Relaxed structures: R-3m MgAl2Se4(0001) on Pbam Ca2SnO4(010)

3 cells of MgAl2Se4(0001) on 2 of Ca2SnO4(010), with [1-100] along [001]; the film is strained by −1.1% and −2.6% in the plane and +1.3% along its normal. The learned potential PET-MAD placed the film on the substrate, for up to three pairs of terminations. DFT then relaxed up to 6 Å on each side of the interface, with the rest of the substrate held and the rest of the film rigid, and the same atoms of each slab alone.

The interface (12 Al, 16 Ca, 6 Mg, 32 O, 24 Se and 8 Sn atoms), relaxed in r2SCAN+rVV10:
98
Lattice="-6.5358 0 0 -3.2679 -5.7479 0 0 0 57.6" pbc="T T F"
O -6.536 -4.664 7.066
O -3.268 -4.664 7.066
Sn -4.903 -0.036 7.678
Sn -1.635 -0.036 7.678
O -6.536 -1.327 8.045
O -3.268 -1.327 8.045
Ca -6.536 -3.281 9.248
Ca -3.268 -3.281 9.248
O -8.171 -4.953 9.502
O -4.904 -4.953 9.502
O -4.904 -2.093 10.514
O -1.636 -2.093 10.514
Ca -6.537 -0.406 10.7
Ca -3.269 -0.406 10.7
O -6.536 -4.179 11.946
O -3.268 -4.179 11.946
Sn -4.902 -2.874 12.388
Sn -1.634 -2.874 12.388
O -6.536 -1.569 12.863
O -3.268 -1.569 12.863
Ca -6.536 -5.345 14.147
Ca -3.268 -5.345 14.147
O -8.17 -3.66 14.258
O -4.902 -3.66 14.258
O -4.902 -0.786 15.358
O -1.634 -0.786 15.358
Ca -6.536 -2.471 15.469
Ca -3.268 -2.471 15.469
O -6.536 -4.443 16.753
O -3.268 -4.443 16.753
Sn -4.902 0 17.228
Sn -1.634 0 17.228
O -6.536 -1.305 17.703
O -3.268 -1.305 17.703
Ca -6.536 -3.277 18.987
Ca -3.268 -3.277 18.987
O -8.17 -4.962 19.099
O -4.902 -4.962 19.099
O -4.902 -2.09 20.179
O -1.634 -2.09 20.18
Ca -6.536 -0.402 20.304
Ca -3.268 -0.403 20.302
O -6.537 -4.167 21.588
O -3.269 -4.168 21.59
Sn -4.903 -2.865 22.05
Sn -1.635 -2.864 22.05
O -6.536 -1.557 22.499
O -3.269 -1.56 22.5
Ca -6.537 -5.297 23.818
Ca -3.269 -5.293 23.826
O -8.17 -3.59 23.958
O -4.905 -3.59 23.959
Ca -6.538 -2.185 24.915
Ca -3.271 -2.192 24.924
O -4.9 -0.694 24.958
O -1.638 -0.699 24.957
Se -6.473 -5.35 27.796
Se -3.234 -3.444 27.889
Se -6.486 -1.556 27.932
Al -8.623 -5.367 28.923
Al -5.434 -3.486 28.992
Al -2.156 -1.499 28.951
Se -8.733 -5.358 31.207
Se -2.204 -1.525 31.232
Se -5.459 -3.451 31.265
Mg -6.542 -5.361 32.697
Mg -3.274 -3.445 32.697
Mg -6.542 -1.529 32.697
Se -4.349 -5.362 34.153
Se -7.617 -3.446 34.153
Se -4.349 -1.53 34.153
Al -4.365 -5.361 36.436
Al -7.633 -3.445 36.436
Al -4.365 -1.529 36.436
Se -6.554 -5.361 37.521
Se -3.287 -3.445 37.521
Se -6.554 -1.529 37.521
Se -4.345 -5.36 40.897
Se -7.613 -3.444 40.897
Se -4.345 -1.528 40.897
Al -6.534 -5.361 41.983
Al -3.266 -3.445 41.983
Al -6.534 -1.529 41.983
Se -6.556 -5.361 44.265
Se -3.289 -3.445 44.265
Se -6.556 -1.529 44.265
Mg -4.363 -5.361 45.722
Mg -7.631 -3.445 45.722
Mg -4.363 -1.529 45.722
Se -8.705 -5.362 47.163
Se -5.437 -3.446 47.163
Se -2.169 -1.53 47.163
Al -8.751 -5.379 49.436
Al -5.483 -3.463 49.436
Al -2.215 -1.547 49.436
Se -4.406 -5.383 50.542
Se -7.674 -3.467 50.542
Se -4.406 -1.551 50.542

The strained slab of R-3m MgAl2Se4(0001) alone (12 Al, 6 Mg and 24 Se atoms), relaxed in r2SCAN+rVV10:
42
Lattice="-6.5358 0 0 -3.2679 -5.7479 0 0 0 35.84" pbc="T T F"
Se -6.504 -5.359 6.578
Se -3.235 -3.446 6.577
Se -6.505 -1.528 6.576
Al -8.691 -5.362 7.667
Al -5.423 -3.444 7.665
Al -2.156 -1.528 7.664
Se -8.745 -5.358 9.947
Se -5.476 -3.442 9.946
Se -2.209 -1.526 9.946
Mg -6.554 -5.357 11.408
Mg -3.286 -3.441 11.408
Mg -6.554 -1.525 11.408
Se -4.361 -5.358 12.864
Se -7.629 -3.442 12.864
Se -4.361 -1.526 12.864
Al -4.377 -5.357 15.147
Al -7.645 -3.441 15.147
Al -4.377 -1.525 15.147
Se -6.566 -5.357 16.232
Se -3.299 -3.441 16.232
Se -6.566 -1.525 16.232
Se -4.357 -5.357 19.608
Se -7.625 -3.441 19.608
Se -4.357 -1.525 19.608
Al -6.546 -5.357 20.693
Al -3.278 -3.441 20.693
Al -6.546 -1.525 20.693
Se -6.568 -5.357 22.975
Se -3.301 -3.441 22.975
Se -6.568 -1.525 22.975
Mg -4.375 -5.357 24.433
Mg -7.643 -3.441 24.433
Mg -4.375 -1.525 24.433
Se -8.717 -5.358 25.873
Se -5.449 -3.442 25.873
Se -2.181 -1.526 25.873
Al -8.763 -5.375 28.146
Al -5.495 -3.459 28.146
Al -2.227 -1.543 28.146
Se -4.418 -5.379 29.253
Se -7.686 -3.463 29.253
Se -4.418 -1.547 29.253

The interface (12 Al, 16 Ca, 6 Mg, 32 O, 24 Se and 8 Sn atoms), relaxed in r2SCAN+rVV10:
98
Lattice="-6.5358 0 0 -3.2679 -5.7479 0 0 0 57.6" pbc="T T F"
O -4.905 -1.869 7.078
O -1.637 -1.869 7.078
Ca -6.538 -0.511 7.315
Ca -3.27 -0.511 7.315
O -6.536 -4.233 8.384
O -3.268 -4.233 8.384
Sn -8.17 -2.897 8.814
Sn -4.902 -2.897 8.814
O -6.537 -1.609 9.394
O -3.268 -1.609 9.394
Ca -6.535 -5.338 10.635
Ca -3.267 -5.338 10.635
O -8.17 -3.673 10.696
O -4.902 -3.673 10.696
O -4.903 -0.788 11.813
O -1.635 -0.788 11.813
Ca -6.536 -2.471 11.909
Ca -3.268 -2.471 11.909
O -6.536 -4.443 13.192
O -3.268 -4.443 13.192
Sn -4.902 0 13.668
Sn -1.634 0 13.668
O -6.536 -1.305 14.143
O -3.268 -1.305 14.143
Ca -6.536 -3.277 15.426
Ca -3.268 -3.277 15.426
O -8.17 -4.962 15.538
O -4.902 -4.962 15.538
O -4.902 -2.088 16.637
O -1.634 -2.088 16.637
Ca -6.536 -0.403 16.749
Ca -3.268 -0.403 16.749
O -6.536 -4.179 18.033
O -3.268 -4.179 18.033
Sn -4.902 -2.874 18.508
Sn -1.634 -2.874 18.508
O -6.536 -1.569 18.983
O -3.268 -1.569 18.983
Ca -6.537 -5.34 20.29
Ca -3.269 -5.339 20.29
O -8.17 -3.658 20.367
O -4.904 -3.658 20.367
Ca -6.537 -2.46 21.539
Ca -3.27 -2.459 21.535
O -4.905 -0.792 21.496
O -1.635 -0.793 21.496
O -6.538 -4.474 22.8
O -3.272 -4.475 22.791
Sn -4.907 -0.015 23.378
Sn -1.635 -0.017 23.378
O -6.538 -1.347 23.809
O -3.272 -1.34 23.798
Ca -6.54 -3.374 24.869
Ca -3.276 -3.356 24.86
O -8.184 -4.739 25.115
O -4.899 -4.745 25.118
Se -6.531 -0.261 27.784
Se -6.546 -4.05 27.919
Se -3.294 -2.168 27.874
Al -8.753 -4.112 28.938
Al -2.146 -0.241 28.907
Al -5.497 -2.124 28.981
Se -8.795 -4.085 31.219
Se -2.252 -0.252 31.192
Se -5.514 -2.158 31.253
Mg -6.597 -4.081 32.683
Mg -3.329 -2.165 32.683
Mg -6.597 -0.249 32.683
Se -4.404 -4.082 34.139
Se -7.672 -2.166 34.139
Se -4.404 -0.25 34.139
Al -4.42 -4.08 36.422
Al -7.688 -2.165 36.422
Al -4.42 -0.249 36.422
Se -6.609 -4.081 37.507
Se -3.341 -2.165 37.507
Se -6.609 -0.249 37.507
Se -4.4 -4.08 40.883
Se -7.668 -2.164 40.883
Se -4.4 -0.248 40.883
Al -6.589 -4.081 41.968
Al -3.321 -2.165 41.968
Al -6.589 -0.249 41.968
Se -6.611 -4.081 44.25
Se -3.344 -2.165 44.25
Se -6.611 -0.249 44.25
Mg -4.418 -4.081 45.708
Mg -7.686 -2.165 45.708
Mg -4.418 -0.249 45.708
Se -8.76 -4.082 47.148
Se -5.492 -2.166 47.148
Se -2.224 -0.25 47.148
Al -8.806 -4.099 49.421
Al -5.538 -2.183 49.421
Al -2.27 -0.267 49.421
Se -4.461 -4.103 50.527
Se -7.729 -2.187 50.527
Se -4.461 -0.271 50.527

The interface (12 Al, 16 Ca, 6 Mg, 32 O, 24 Se and 8 Sn atoms), relaxed in r2SCAN+rVV10:
98
Lattice="-6.5358 0 0 -3.2679 -5.7479 0 0 0 57.6" pbc="T T F"
O -8.17 -5.042 7.295
O -4.902 -5.042 7.295
Ca -6.535 -3.573 7.297
Ca -3.267 -3.573 7.297
O -4.902 -2.159 8.274
O -1.634 -2.159 8.274
Ca -6.535 -0.454 8.423
Ca -3.267 -0.454 8.423
O -6.537 -4.192 9.743
O -3.269 -4.192 9.743
Sn -8.17 -2.888 10.179
Sn -4.902 -2.888 10.179
O -6.536 -1.583 10.653
O -3.268 -1.583 10.653
Ca -6.536 -5.345 11.936
Ca -3.268 -5.345 11.936
O -8.17 -3.66 12.048
O -4.902 -3.66 12.048
O -4.902 -0.786 13.147
O -1.634 -0.786 13.147
Ca -6.536 -2.471 13.259
Ca -3.268 -2.471 13.259
O -6.536 -4.443 14.542
O -3.268 -4.443 14.542
Sn -4.902 0 15.017
Sn -1.634 0 15.017
O -6.536 -1.305 15.493
O -3.268 -1.305 15.493
Ca -6.536 -3.277 16.776
Ca -3.268 -3.277 16.776
O -8.17 -4.962 16.888
O -4.902 -4.962 16.888
O -4.902 -2.088 17.987
O -1.634 -2.088 17.987
Ca -6.536 -0.403 18.099
Ca -3.268 -0.403 18.099
O -6.536 -4.179 19.382
O -3.268 -4.179 19.382
Sn -4.902 -2.874 19.858
Sn -1.634 -2.874 19.858
O -6.537 -1.569 20.3
O -3.267 -1.57 20.301
Ca -6.533 -5.345 21.552
Ca -3.272 -5.345 21.551
O -8.17 -3.654 21.736
O -4.903 -3.652 21.734
O -4.904 -0.78 22.73
O -1.635 -0.789 22.754
Ca -6.534 -2.47 22.995
Ca -3.272 -2.469 22.994
O -6.529 -4.431 24.218
O -3.279 -4.432 24.216
Sn -8.172 -5.704 24.557
Sn -4.904 -5.726 24.592
O -6.52 -1.13 25.121
O -3.287 -1.13 25.116
Se -8.18 -4.02 27.608
Se -4.883 -2.106 27.624
Se -1.634 -0.122 27.706
Al -7.053 -2.101 28.682
Al -3.853 -0.185 28.727
Al -3.809 -3.96 28.758
Se -3.87 -3.997 31.033
Se -7.154 -2.085 30.97
Se -3.881 -0.164 31.008
Mg -8.223 -3.998 32.464
Mg -4.955 -2.082 32.464
Mg -1.687 -0.166 32.464
Se -6.03 -3.999 33.92
Se -2.763 -2.083 33.92
Se -6.03 -0.167 33.92
Al -6.046 -3.997 36.203
Al -2.778 -2.081 36.203
Al -6.046 -0.165 36.203
Se -8.236 -3.998 37.288
Se -4.968 -2.082 37.288
Se -1.7 -0.166 37.288
Se -6.026 -3.997 40.664
Se -2.758 -2.081 40.664
Se -6.026 -0.165 40.664
Al -8.215 -3.998 41.75
Al -4.947 -2.082 41.75
Al -1.679 -0.166 41.75
Se -8.238 -3.997 44.032
Se -4.97 -2.081 44.032
Se -1.702 -0.165 44.032
Mg -6.044 -3.998 45.489
Mg -2.776 -2.082 45.489
Mg -6.044 -0.166 45.489
Se -3.85 -3.998 46.929
Se -7.118 -2.082 46.929
Se -3.85 -0.166 46.929
Al -3.896 -4.016 49.203
Al -7.164 -2.1 49.203
Al -3.896 -0.184 49.203
Se -6.087 -4.02 50.309
Se -2.819 -2.104 50.309
Se -6.087 -0.188 50.309
